Relaxed structures from a DFT study of these cases:
- a 2-atom Fe cluster on bare monoclinic HfO2(-111)
- a single Fe adatom on bare monoclinic HfO2(-111)
- a 3-atom Fe cluster on bare monoclinic HfO2(-111)
- a 4-atom Fe cluster on bare monoclinic HfO2(-111)
- a 5-atom Fe cluster on bare monoclinic HfO2(-111)
- a 6-atom Fe cluster on bare monoclinic HfO2(-111)

They can include metastable forms and reference structures, such as a clean host or a free molecule. Learned potentials proposed many of the starting structures, and made any amorphous part.

A slab (Fe2Hf36O72, net moment 6 μB), relaxed in r2SCAN+rVV10 with the first 36 atoms held:
110
Lattice="11.8704 0 0 -4.9449 11.0328 0 0 0 27.3" pbc="T T F"
O 7.924 3.174 2
O 2.319 6.852 2
O -3.286 10.529 2
O 10.59 0.416 2.448
O 4.985 4.093 2.448
O -0.62 7.771 2.448
O 4.385 0.5 2.553
O -1.22 4.177 2.553
O 5.045 7.855 2.553
O 8.164 0.628 2.949
Hf 9.442 2.306 2.904
O 2.559 4.306 2.949
Hf 3.837 5.984 2.904
O -3.046 7.983 2.949
Hf -1.768 9.662 2.904
O 1.771 1.988 3.136
O 8.036 5.665 3.136
O 2.431 9.343 3.136
Hf 3.79 2.556 3.16
Hf -1.815 6.234 3.16
Hf 4.451 9.911 3.16
Hf 6.25 0.095 3.445
Hf 0.579 0.316 3.425
Hf 0.645 3.772 3.445
Hf 6.844 3.994 3.425
Hf 6.91 7.45 3.445
Hf 1.239 7.671 3.425
O 5.826 2.098 3.943
O 0.221 5.776 3.943
O 6.486 9.454 3.943
O -0.571 2.208 4.154
O 5.695 5.886 4.154
O 0.09 9.564 4.154
O 8.513 3.06 4.492
O 2.908 6.738 4.492
O -2.697 10.416 4.492
O 3.742 2.893 5.135
O -1.867 6.575 5.134
O 4.386 10.253 5.115
O 6.631 0.191 5.496
O 1.034 3.856 5.499
O 7.293 7.503 5.5
O 0.227 0.276 5.725
O 6.504 3.948 5.729
O 0.889 7.614 5.737
Hf 5.487 2.024 6.034
Hf -0.121 5.705 6.035
Hf 6.146 9.387 6.046
O 4.221 0.434 6.216
O -1.39 4.11 6.183
O 4.888 7.771 6.244
Hf -0.29 2.243 6.279
Hf 5.98 5.912 6.285
Hf 0.381 9.602 6.275
Hf 8.543 3.549 6.494
O 4.018 5.348 6.536
Hf 2.931 7.212 6.492
Hf -2.676 10.871 6.491
O 9.643 1.698 6.603
O -1.546 9.023 6.58
Hf 8.375 0.081 6.736
Hf 2.773 3.761 6.738
Hf -2.837 7.446 6.747
O 1.769 1.832 7.041
O 2.417 9.194 7.042
O 8.027 5.522 7.09
O -3.956 9.274 7.207
O 7.225 1.947 7.286
O 1.607 5.582 7.29
O 5.107 10.246 7.57
O 4.538 2.913 7.656
O -1.084 6.543 7.662
O -0.209 2.815 8.291
O 5.952 6.21 8.333
O 0.419 10.087 8.286
O 8.837 3.603 8.641
O 3.195 7.23 8.606
O -2.347 10.948 8.637
O 8.025 0.012 8.848
O 2.442 3.663 8.844
O -3.179 7.367 8.835
O 0.14 0.139 9.2
Hf 1.483 1.734 9.253
Hf 7.607 2.03 9.337
Hf 1.985 5.654 9.344
Hf 2.055 9.136 9.341
Hf 7.698 5.492 9.362
O 6.247 8.769 9.415
Hf -3.594 9.379 9.369
Hf 4.489 3.236 9.628
Hf -1.133 6.903 9.628
O 0.882 7.439 9.629
Hf 5.087 10.564 9.596
O 5.701 1.492 9.807
O 6.525 3.837 9.802
Hf 4.986 7.152 9.815
Hf -1.2 3.427 9.872
Hf -0.518 10.821 9.881
O 0.128 5.076 9.961
O -1.626 8.918 10.136
O 9.444 1.643 10.226
O 3.294 1.709 10.328
O 3.86 5.29 10.253
O -2.326 5.356 10.339
O 3.915 8.99 10.324
O 0.234 2.255 10.822
O 6.699 6.611 10.841
O 1.01 9.962 10.78
Fe 0.214 0.266 11.379
Fe 6.829 8.594 11.445

A slab (Fe2Hf36O72, net moment 6 μB), relaxed in r2SCAN+rVV10 with the first 36 atoms held:
110
Lattice="11.8704 0 0 -4.9449 11.0328 0 0 0 27.3" pbc="T T F"
O 7.924 3.174 2
O 2.319 6.852 2
O -3.286 10.529 2
O 10.59 0.416 2.448
O 4.985 4.093 2.448
O -0.62 7.771 2.448
O 4.385 0.5 2.553
O -1.22 4.177 2.553
O 5.045 7.855 2.553
O 8.164 0.628 2.949
Hf 9.442 2.306 2.904
O 2.559 4.306 2.949
Hf 3.837 5.984 2.904
O -3.046 7.983 2.949
Hf -1.768 9.662 2.904
O 1.771 1.988 3.136
O 8.036 5.665 3.136
O 2.431 9.343 3.136
Hf 3.79 2.556 3.16
Hf -1.815 6.234 3.16
Hf 4.451 9.911 3.16
Hf 6.25 0.095 3.445
Hf 0.579 0.316 3.425
Hf 0.645 3.772 3.445
Hf 6.844 3.994 3.425
Hf 6.91 7.45 3.445
Hf 1.239 7.671 3.425
O 5.826 2.098 3.943
O 0.221 5.776 3.943
O 6.486 9.454 3.943
O -0.571 2.208 4.154
O 5.695 5.886 4.154
O 0.09 9.564 4.154
O 8.513 3.06 4.492
O 2.908 6.738 4.492
O -2.697 10.416 4.492
O 3.736 2.911 5.136
O -1.869 6.586 5.123
O 4.405 10.253 5.128
O 6.64 0.183 5.494
O 1.034 3.845 5.5
O 7.299 7.54 5.498
O 0.235 0.268 5.732
O 6.49 3.943 5.734
O 0.885 7.625 5.734
Hf 5.476 2.031 6.031
Hf 6.151 9.373 6.031
Hf -0.113 5.704 6.051
O 4.21 0.433 6.163
O -1.388 4.101 6.191
O 4.873 7.787 6.195
Hf -0.279 2.242 6.27
Hf 5.982 5.926 6.277
Hf 0.371 9.6 6.271
Hf 8.539 3.545 6.491
Hf 2.925 7.188 6.495
Hf -2.667 10.907 6.498
O 9.641 1.675 6.564
O 4.05 5.349 6.591
O -1.555 9.036 6.61
Hf 8.382 0.096 6.718
Hf -2.825 7.426 6.741
Hf 2.757 3.773 6.767
O 8.022 5.518 7.042
O 2.438 9.19 7.026
O 1.766 1.848 7.067
O 7.213 1.917 7.276
O 1.622 5.599 7.264
O -3.981 9.288 7.278
O -1.14 6.52 7.624
O 5.19 10.251 7.639
O 4.511 2.867 7.662
O -0.276 2.679 8.286
O 6.023 6.431 8.284
O 0.463 10.19 8.265
O 8.818 3.553 8.601
O 3.254 7.283 8.634
O -2.346 10.94 8.62
O 8.05 0.007 8.815
O 2.43 3.705 8.869
O -3.189 7.364 8.851
Hf 2.172 9.135 9.221
Hf 7.599 1.994 9.324
Hf 7.664 5.456 9.339
O 0.808 7.543 9.31
Hf -3.593 9.382 9.322
Hf 1.423 1.822 9.369
Hf 2.063 5.725 9.433
Hf 4.474 3.226 9.628
O 6.488 3.776 9.612
Hf -1.207 6.901 9.634
Hf 5.158 10.6 9.605
O 0.249 0.142 9.658
O 0.049 5.13 9.746
Hf -1.241 3.445 9.839
O 6.381 8.853 9.846
Hf -0.527 10.815 9.849
O 5.733 1.433 9.931
Hf 5.103 7.163 9.888
O 9.471 1.606 10.224
O 3.998 5.255 10.157
O -1.741 8.994 10.213
O 3.282 1.674 10.331
O -2.358 5.31 10.325
O 3.965 9.087 10.303
O 0.331 2.68 10.794
O 6.622 6.286 10.778
O 0.962 9.743 10.792
Fe 0.867 7.788 11.359
Fe 0.569 5.556 11.662

A slab (Fe2Hf36O72, net moment 6 μB), relaxed in r2SCAN+rVV10 with the first 36 atoms held:
110
Lattice="11.8704 0 0 -4.9449 11.0328 0 0 0 27.3" pbc="T T F"
O 7.924 3.174 2
O 2.319 6.852 2
O -3.286 10.529 2
O 10.59 0.416 2.448
O 4.985 4.093 2.448
O -0.62 7.771 2.448
O 4.385 0.5 2.553
O -1.22 4.177 2.553
O 5.045 7.855 2.553
O 8.164 0.628 2.949
Hf 9.442 2.306 2.904
O 2.559 4.306 2.949
Hf 3.837 5.984 2.904
O -3.046 7.983 2.949
Hf -1.768 9.662 2.904
O 1.771 1.988 3.136
O 8.036 5.665 3.136
O 2.431 9.343 3.136
Hf 3.79 2.556 3.16
Hf -1.815 6.234 3.16
Hf 4.451 9.911 3.16
Hf 6.25 0.095 3.445
Hf 0.579 0.316 3.425
Hf 0.645 3.772 3.445
Hf 6.844 3.994 3.425
Hf 6.91 7.45 3.445
Hf 1.239 7.671 3.425
O 5.826 2.098 3.943
O 0.221 5.776 3.943
O 6.486 9.454 3.943
O -0.571 2.208 4.154
O 5.695 5.886 4.154
O 0.09 9.564 4.154
O 8.513 3.06 4.492
O 2.908 6.738 4.492
O -2.697 10.416 4.492
O 3.737 2.909 5.122
O -1.859 6.578 5.128
O 4.394 10.265 5.137
O 6.64 0.167 5.501
O 1.033 3.862 5.497
O 7.3 7.539 5.493
O 0.225 0.266 5.734
O 6.489 3.947 5.734
O 0.895 7.624 5.732
Hf -0.115 5.696 6.031
Hf 6.135 9.388 6.032
Hf 5.493 2.025 6.05
O 4.216 0.423 6.188
O -1.392 4.109 6.193
O 4.87 7.788 6.162
Hf -0.284 2.248 6.277
Hf 5.977 5.923 6.272
Hf 0.381 9.597 6.27
Hf 8.529 3.512 6.494
Hf 2.939 7.23 6.498
Hf -2.672 10.9 6.491
O 9.654 1.672 6.591
O 4.051 5.357 6.612
O -1.57 9.03 6.563
Hf 2.779 3.749 6.738
Hf -2.83 7.451 6.718
Hf 8.362 0.098 6.77
O 1.756 1.84 7.042
O 8.044 5.513 7.024
O 2.427 9.203 7.07
O 7.227 1.923 7.265
O 1.626 5.612 7.278
O -3.998 9.273 7.276
O 4.459 2.835 7.621
O -1.074 6.575 7.638
O 5.169 10.222 7.663
O -0.242 2.755 8.284
O 6.073 6.516 8.265
O 0.385 10.037 8.286
O 8.862 3.61 8.631
O 3.265 7.262 8.621
O -2.394 10.907 8.6
O 2.417 3.687 8.849
O -3.158 7.362 8.816
O 8.034 0.034 8.873
Hf 7.782 5.455 9.223
Hf 1.398 1.779 9.339
O 6.398 3.872 9.293
Hf 2.017 5.705 9.322
Hf -3.612 9.349 9.323
Hf 7.668 2.059 9.438
Hf 2.085 9.181 9.371
O 0.222 0.099 9.615
Hf 4.396 3.223 9.626
Hf -1.102 6.925 9.603
Hf 5.133 10.587 9.628
O 0.915 7.499 9.658
O 5.655 1.454 9.751
O 0.121 5.178 9.843
Hf 5.083 7.14 9.847
Hf -0.583 10.799 9.837
Hf -1.161 3.489 9.888
O 6.393 8.791 9.935
O 9.603 1.583 10.16
O 3.873 5.311 10.211
O -1.738 8.963 10.224
O 3.245 1.631 10.323
O -2.291 5.414 10.304
O 3.944 9.032 10.332
O 0.356 2.608 10.779
O 6.573 6.065 10.793
O 0.991 10.038 10.795
Fe 6.5 4.119 11.348
Fe 6.169 1.881 11.659

A slab (Fe2Hf36O72, net moment 6 μB), relaxed in r2SCAN+rVV10 with the first 36 atoms held:
110
Lattice="11.8704 0 0 -4.9449 11.0328 0 0 0 27.3" pbc="T T F"
O 7.924 3.174 2
O 2.319 6.852 2
O -3.286 10.529 2
O 10.59 0.416 2.448
O 4.985 4.093 2.448
O -0.62 7.771 2.448
O 4.385 0.5 2.553
O -1.22 4.177 2.553
O 5.045 7.855 2.553
O 8.164 0.628 2.949
Hf 9.442 2.306 2.904
O 2.559 4.306 2.949
Hf 3.837 5.984 2.904
O -3.046 7.983 2.949
Hf -1.768 9.662 2.904
O 1.771 1.988 3.136
O 8.036 5.665 3.136
O 2.431 9.343 3.136
Hf 3.79 2.556 3.16
Hf -1.815 6.234 3.16
Hf 4.451 9.911 3.16
Hf 6.25 0.095 3.445
Hf 0.579 0.316 3.425
Hf 0.645 3.772 3.445
Hf 6.844 3.994 3.425
Hf 6.91 7.45 3.445
Hf 1.239 7.671 3.425
O 5.826 2.098 3.943
O 0.221 5.776 3.943
O 6.486 9.454 3.943
O -0.571 2.208 4.154
O 5.695 5.886 4.154
O 0.09 9.564 4.154
O 8.513 3.06 4.492
O 2.908 6.738 4.492
O -2.697 10.416 4.492
O 3.734 2.89 5.132
O -1.864 6.581 5.128
O 4.389 10.249 5.131
O 6.641 0.175 5.503
O 1.032 3.855 5.497
O 7.295 7.534 5.5
O 0.229 0.27 5.732
O 6.482 3.939 5.739
O 0.897 7.63 5.737
Hf 5.508 2.017 6.045
Hf -0.126 5.699 6.028
Hf 6.132 9.391 6.038
O 4.214 0.43 6.198
O -1.391 4.115 6.198
O 4.873 7.774 6.188
Hf -0.29 2.249 6.288
Hf 5.977 5.914 6.27
Hf 0.37 9.608 6.266
O 9.649 1.677 6.543
Hf 8.523 3.524 6.506
Hf 2.941 7.209 6.484
Hf -2.676 10.902 6.5
O 4.03 5.342 6.582
O -1.563 9.031 6.582
Hf 2.76 3.74 6.738
Hf -2.842 7.441 6.728
Hf 8.399 0.117 6.772
O 8.03 5.518 7.04
O 1.74 1.838 7.068
O 2.421 9.207 7.071
O 7.215 1.919 7.3
O 1.603 5.59 7.277
O -3.985 9.287 7.279
O 4.479 2.856 7.643
O -1.082 6.572 7.641
O 5.175 10.212 7.636
O -0.313 2.709 8.314
O 6.01 6.378 8.284
O 0.407 10.096 8.304
O 8.862 3.55 8.58
O 3.216 7.232 8.589
O -2.357 10.911 8.623
O 2.396 3.683 8.848
O -3.173 7.381 8.815
O 8.155 0.073 8.87
Hf 2.098 9.111 9.233
Hf 7.692 5.439 9.317
Hf 1.994 5.689 9.314
Hf -3.582 9.357 9.327
Hf 1.324 1.793 9.375
Hf 7.601 2.052 9.502
O 6.437 3.803 9.537
O 0.223 0.062 9.639
Hf 4.43 3.208 9.6
Hf -1.136 6.972 9.596
O 0.89 7.523 9.608
Hf 5.171 10.361 9.705
O 5.657 1.488 9.86
Hf -1.236 3.626 9.9
O 0.105 5.229 9.909
Hf 5.08 7.029 9.901
O 6.388 8.723 9.879
Hf -0.545 10.857 9.874
O 3.852 5.266 10.228
O -1.705 8.983 10.24
O 3.227 1.667 10.321
O -2.33 5.47 10.287
O 3.874 8.844 10.386
O 0.224 2.596 10.794
O 6.607 6.19 10.783
O 1.088 10.015 10.822
O 9.032 2.67 10.885
Fe 2.87 10.388 11.58
Fe 9.367 1.043 11.693

A slab (Fe2Hf36O72, net moment 6 μB), relaxed in PBEsol with the first 36 atoms held:
110
Lattice="11.8704 0 0 -4.9449 11.0328 0 0 0 27.3" pbc="T T F"
O 7.924 3.174 2
O 2.319 6.852 2
O -3.286 10.529 2
O 10.59 0.416 2.448
O 4.985 4.093 2.448
O -0.62 7.771 2.448
O 4.385 0.5 2.553
O -1.22 4.177 2.553
O 5.045 7.855 2.553
O 8.164 0.628 2.949
Hf 9.442 2.306 2.904
O 2.559 4.306 2.949
Hf 3.837 5.984 2.904
O -3.046 7.983 2.949
Hf -1.768 9.662 2.904
O 1.771 1.988 3.136
O 8.036 5.665 3.136
O 2.431 9.343 3.136
Hf 3.79 2.556 3.16
Hf -1.815 6.234 3.16
Hf 4.451 9.911 3.16
Hf 6.25 0.095 3.445
Hf 0.579 0.316 3.425
Hf 0.645 3.772 3.445
Hf 6.844 3.994 3.425
Hf 6.91 7.45 3.445
Hf 1.239 7.671 3.425
O 5.826 2.098 3.943
O 0.221 5.776 3.943
O 6.486 9.454 3.943
O -0.571 2.208 4.154
O 5.695 5.886 4.154
O 0.09 9.564 4.154
O 8.513 3.06 4.492
O 2.908 6.738 4.492
O -2.697 10.416 4.492
O 3.734 2.904 5.123
O -1.864 6.571 5.128
O 4.396 10.262 5.135
O 6.636 0.169 5.497
O 1.031 3.861 5.496
O 7.297 7.539 5.492
O 0.227 0.263 5.73
O 6.492 3.945 5.729
O 0.894 7.621 5.729
Hf 5.488 2.022 6.045
Hf -0.12 5.689 6.025
Hf 6.134 9.381 6.025
O 4.213 0.422 6.188
O -1.396 4.105 6.196
O 4.866 7.786 6.164
Hf -0.281 2.248 6.273
Hf 5.977 5.923 6.267
Hf 0.383 9.599 6.268
Hf 8.524 3.506 6.497
Hf 2.931 7.224 6.495
Hf -2.676 10.896 6.493
O 9.655 1.671 6.588
O 4.048 5.359 6.606
O -1.568 9.03 6.568
Hf 2.781 3.749 6.745
Hf -2.829 7.452 6.721
Hf 8.363 0.096 6.766
O 1.753 1.838 7.043
O 8.037 5.511 7.026
O 2.421 9.201 7.062
O 7.226 1.915 7.26
O 1.622 5.604 7.273
O -3.995 9.27 7.274
O 4.47 2.849 7.624
O -1.084 6.566 7.634
O 5.17 10.224 7.652
O -0.244 2.751 8.282
O 6.061 6.511 8.259
O 0.387 10.052 8.281
O 8.854 3.598 8.637
O 3.247 7.26 8.617
O -2.395 10.911 8.607
O 2.411 3.684 8.849
O -3.166 7.359 8.813
O 8.035 0.019 8.864
Hf 7.765 5.459 9.217
Hf 1.4 1.772 9.335
O 6.428 3.85 9.303
Hf 2.003 5.701 9.316
Hf -3.609 9.351 9.321
Hf 7.671 2.031 9.425
Hf 2.077 9.164 9.354
O 0.219 0.093 9.614
Hf 4.395 3.226 9.635
Hf -1.119 6.913 9.599
O 0.895 7.487 9.636
Hf 5.133 10.572 9.618
O 5.663 1.448 9.771
Hf 5.07 7.139 9.841
Hf -0.571 10.797 9.848
Hf -1.163 3.478 9.883
O 0.107 5.172 9.861
O 6.389 8.789 9.926
O 9.593 1.568 10.164
O 3.849 5.318 10.207
O -1.741 8.953 10.214
O 3.251 1.64 10.32
O -2.314 5.397 10.298
O 3.941 9.024 10.317
O 0.35 2.594 10.774
O 6.549 6.072 10.78
O 0.985 9.995 10.783
Fe 6.412 4.112 11.319
Fe 6.202 1.978 11.641

A slab (Fe2Hf36O72, net moment 6 μB), relaxed in rev-vdW-DF2 with the first 36 atoms held:
110
Lattice="11.8704 0 0 -4.9449 11.0328 0 0 0 27.3" pbc="T T F"
O 7.924 3.174 2
O 2.319 6.852 2
O -3.286 10.529 2
O 10.59 0.416 2.448
O 4.985 4.093 2.448
O -0.62 7.771 2.448
O 4.385 0.5 2.553
O -1.22 4.177 2.553
O 5.045 7.855 2.553
O 8.164 0.628 2.949
Hf 9.442 2.306 2.904
O 2.559 4.306 2.949
Hf 3.837 5.984 2.904
O -3.046 7.983 2.949
Hf -1.768 9.662 2.904
O 1.771 1.988 3.136
O 8.036 5.665 3.136
O 2.431 9.343 3.136
Hf 3.79 2.556 3.16
Hf -1.815 6.234 3.16
Hf 4.451 9.911 3.16
Hf 6.25 0.095 3.445
Hf 0.579 0.316 3.425
Hf 0.645 3.772 3.445
Hf 6.844 3.994 3.425
Hf 6.91 7.45 3.445
Hf 1.239 7.671 3.425
O 5.826 2.098 3.943
O 0.221 5.776 3.943
O 6.486 9.454 3.943
O -0.571 2.208 4.154
O 5.695 5.886 4.154
O 0.09 9.564 4.154
O 8.513 3.06 4.492
O 2.908 6.738 4.492
O -2.697 10.416 4.492
O 3.731 2.907 5.138
O -1.867 6.573 5.142
O 4.392 10.266 5.149
O 6.641 0.17 5.511
O 1.036 3.863 5.51
O 7.303 7.54 5.506
O 6.49 3.945 5.749
O 0.224 0.263 5.751
O 0.889 7.618 5.75
Hf -0.118 5.693 6.047
Hf 6.135 9.385 6.047
Hf 5.487 2.026 6.068
O 4.211 0.421 6.207
O -1.398 4.104 6.216
O 4.864 7.786 6.179
Hf -0.28 2.25 6.299
Hf 5.977 5.925 6.29
Hf 0.383 9.6 6.293
Hf 8.523 3.502 6.518
Hf 2.928 7.219 6.517
Hf -2.678 10.891 6.514
O 9.654 1.666 6.611
O 4.047 5.355 6.626
O -1.57 9.025 6.586
Hf 8.361 0.086 6.793
Hf 2.781 3.741 6.776
Hf -2.83 7.443 6.75
O 1.754 1.836 7.073
O 8.034 5.507 7.061
O 2.421 9.198 7.087
O 7.22 1.911 7.298
O 1.615 5.598 7.313
O -4.002 9.266 7.312
O 4.476 2.841 7.669
O -1.08 6.558 7.679
O 5.172 10.213 7.697
O -0.25 2.744 8.328
O 6.048 6.501 8.303
O 0.38 10.04 8.325
O -2.387 10.909 8.641
O 8.854 3.591 8.677
O 3.248 7.26 8.653
O 8.031 0.014 8.907
O 2.415 3.679 8.897
O -3.167 7.355 8.858
Hf 7.753 5.455 9.27
Hf 1.402 1.772 9.391
O 6.428 3.845 9.377
Hf 1.999 5.697 9.37
Hf 2.074 9.161 9.411
Hf -3.611 9.348 9.374
Hf 7.66 2.024 9.476
O 0.217 0.094 9.665
Hf 4.402 3.222 9.702
Hf -1.127 6.907 9.66
O 0.889 7.485 9.699
Hf 5.129 10.568 9.678
O 5.662 1.441 9.824
Hf -1.17 3.469 9.946
O 0.101 5.163 9.916
Hf 5.063 7.134 9.905
Hf -0.575 10.794 9.908
O 6.388 8.785 9.988
O 9.583 1.563 10.24
O 3.839 5.321 10.287
O -1.751 8.95 10.293
O 3.246 1.632 10.398
O -2.33 5.387 10.375
O 3.933 9.017 10.396
O 0.356 2.592 10.843
O 6.551 6.072 10.846
O 0.989 9.993 10.852
Fe 6.404 4.098 11.463
Fe 6.213 1.958 11.766

A slab (Fe3Hf36O72, net moment 8 μB), relaxed in r2SCAN+rVV10 with the first 36 atoms held:
111
Lattice="11.8704 0 0 -4.9449 11.0328 0 0 0 27.3" pbc="T T F"
O 7.924 3.174 2
O 2.319 6.852 2
O -3.286 10.529 2
O 10.59 0.416 2.448
O 4.985 4.093 2.448
O -0.62 7.771 2.448
O 4.385 0.5 2.553
O -1.22 4.177 2.553
O 5.045 7.855 2.553
O 8.164 0.628 2.949
Hf 9.442 2.306 2.904
O 2.559 4.306 2.949
Hf 3.837 5.984 2.904
O -3.046 7.983 2.949
Hf -1.768 9.662 2.904
O 1.771 1.988 3.136
O 8.036 5.665 3.136
O 2.431 9.343 3.136
Hf 3.79 2.556 3.16
Hf -1.815 6.234 3.16
Hf 4.451 9.911 3.16
Hf 6.25 0.095 3.445
Hf 0.579 0.316 3.425
Hf 0.645 3.772 3.445
Hf 6.844 3.994 3.425
Hf 6.91 7.45 3.445
Hf 1.239 7.671 3.425
O 5.826 2.098 3.943
O 0.221 5.776 3.943
O 6.486 9.454 3.943
O -0.571 2.208 4.154
O 5.695 5.886 4.154
O 0.09 9.564 4.154
O 8.513 3.06 4.492
O 2.908 6.738 4.492
O -2.697 10.416 4.492
O 3.735 2.892 5.137
O -1.882 6.579 5.117
O 4.4 10.244 5.134
O 6.641 0.179 5.498
O 1.027 3.819 5.497
O 7.296 7.546 5.497
O 0.241 0.274 5.728
O 6.491 3.939 5.735
O 0.881 7.633 5.724
Hf 5.483 2.024 6.032
Hf -0.124 5.706 6.041
Hf 6.152 9.379 6.03
O 4.215 0.43 6.182
O -1.385 4.096 6.231
O 4.884 7.789 6.211
Hf -0.284 2.234 6.279
Hf 5.985 5.926 6.285
Hf 0.374 9.595 6.28
O 9.624 1.675 6.545
Hf 8.529 3.542 6.489
Hf 2.93 7.194 6.486
Hf -2.664 10.909 6.503
O 4.059 5.34 6.574
O -1.561 9.047 6.605
Hf 8.377 0.087 6.733
Hf 2.769 3.766 6.75
Hf -2.835 7.436 6.741
O 8.015 5.523 7.046
O 2.437 9.184 7.04
O 1.761 1.847 7.102
O 1.64 5.594 7.183
O 7.207 1.91 7.288
O -3.985 9.303 7.288
O -1.16 6.554 7.587
O 5.209 10.286 7.643
O 4.53 2.86 7.665
O -0.32 2.558 8.326
O 5.989 6.38 8.311
O 0.457 10.158 8.295
O 8.791 3.549 8.598
O 3.289 7.247 8.617
O -2.35 10.94 8.638
O 2.459 3.705 8.847
O 3.099 11.03 8.833
O -3.192 7.37 8.856
O 0.781 7.505 9.214
Hf 7.589 1.979 9.336
Hf 1.978 5.722 9.347
Hf 2.153 9.082 9.265
Hf -3.587 9.393 9.335
Hf 1.418 1.845 9.393
Hf 7.631 5.471 9.363
O -0.028 5.102 9.468
Hf 4.484 3.177 9.639
Hf -1.187 6.894 9.607
Hf 5.157 10.622 9.607
O 6.488 3.759 9.667
O 0.27 0.172 9.791
Hf -1.301 3.475 9.802
O 6.369 8.866 9.797
Hf 5.079 7.217 9.901
Hf -0.523 10.752 9.883
O 5.725 1.398 9.953
O 9.464 1.623 10.241
O -1.755 8.983 10.238
O 4.032 5.19 10.33
O -2.365 5.309 10.332
O 3.977 9.115 10.309
O 3.267 1.669 10.357
O 0.385 2.93 10.833
O 6.612 6.331 10.795
O 0.928 9.614 10.823
Fe 1.091 7.511 11.379
Fe 0.64 5.05 11.45
Fe 2.892 5.825 11.749

A slab (Fe3Hf36O72, net moment 10 μB), relaxed in r2SCAN+rVV10 with the first 36 atoms held:
111
Lattice="11.8704 0 0 -4.9449 11.0328 0 0 0 27.3" pbc="T T F"
O 7.924 3.174 2
O 2.319 6.852 2
O -3.286 10.529 2
O 10.59 0.416 2.448
O 4.985 4.093 2.448
O -0.62 7.771 2.448
O 4.385 0.5 2.553
O -1.22 4.177 2.553
O 5.045 7.855 2.553
O 8.164 0.628 2.949
Hf 9.442 2.306 2.904
O 2.559 4.306 2.949
Hf 3.837 5.984 2.904
O -3.046 7.983 2.949
Hf -1.768 9.662 2.904
O 1.771 1.988 3.136
O 8.036 5.665 3.136
O 2.431 9.343 3.136
Hf 3.79 2.556 3.16
Hf -1.815 6.234 3.16
Hf 4.451 9.911 3.16
Hf 6.25 0.095 3.445
Hf 0.579 0.316 3.425
Hf 0.645 3.772 3.445
Hf 6.844 3.994 3.425
Hf 6.91 7.45 3.445
Hf 1.239 7.671 3.425
O 5.826 2.098 3.943
O 0.221 5.776 3.943
O 6.486 9.454 3.943
O -0.571 2.208 4.154
O 5.695 5.886 4.154
O 0.09 9.564 4.154
O 8.513 3.06 4.492
O 2.908 6.738 4.492
O -2.697 10.416 4.492
O 3.727 2.899 5.131
O -1.87 6.567 5.126
O 4.398 10.248 5.132
O 6.637 0.171 5.502
O 1.031 3.841 5.498
O 7.295 7.542 5.493
O 0.232 0.269 5.729
O 6.493 3.943 5.733
O 0.887 7.617 5.738
Hf 5.465 2.034 6.044
Hf -0.098 5.695 6.041
Hf 6.139 9.377 6.032
O 4.216 0.421 6.193
O -1.385 4.106 6.229
O 4.867 7.79 6.208
Hf -0.291 2.241 6.269
Hf 5.986 5.923 6.267
Hf 0.378 9.589 6.273
Hf 8.533 3.537 6.488
Hf 2.922 7.186 6.524
Hf -2.667 10.896 6.483
O 9.631 1.671 6.556
O 4.059 5.353 6.593
O -1.574 9.039 6.571
Hf 8.367 0.076 6.739
Hf -2.836 7.437 6.729
Hf 2.783 3.774 6.775
O 8.033 5.517 7.04
O 1.749 1.845 7.072
O 2.432 9.179 7.057
O 7.217 1.921 7.278
O 1.621 5.583 7.274
O -3.99 9.288 7.276
O 4.497 2.857 7.642
O -1.099 6.592 7.617
O 5.187 10.26 7.649
O -0.296 2.629 8.306
O 6.049 6.469 8.258
O 0.4 10.035 8.29
O 8.827 3.559 8.61
O -2.392 10.96 8.608
O 3.2 7.23 8.677
O 8.026 0.004 8.831
O -3.168 7.377 8.831
O 2.464 3.673 8.868
Hf 1.427 1.765 9.28
Hf 7.588 1.997 9.323
Hf 7.66 5.489 9.343
Hf 2.082 9.104 9.336
Hf -3.589 9.388 9.319
Hf 1.976 5.662 9.497
O 6.499 3.798 9.605
O -0.001 5.109 9.633
Hf -1.154 6.892 9.584
O 0.843 7.452 9.643
Hf 5.124 10.616 9.612
O 0.231 0.156 9.684
Hf 4.511 3.219 9.699
O 5.679 1.457 9.826
Hf -1.272 3.489 9.817
Hf 5.109 7.235 9.827
O 6.379 8.884 9.829
Hf -0.51 10.769 9.893
O 9.462 1.617 10.229
O 4.081 5.322 10.155
O -1.737 8.98 10.217
O -2.36 5.356 10.326
O 3.951 9.077 10.311
O 3.201 1.557 10.434
O 0.329 2.68 10.816
O 6.608 6.336 10.761
O 1.014 9.935 10.78
Fe 1.398 3.92 11.833
Fe 3.415 4.907 11.922
Fe 3.374 2.64 12.145
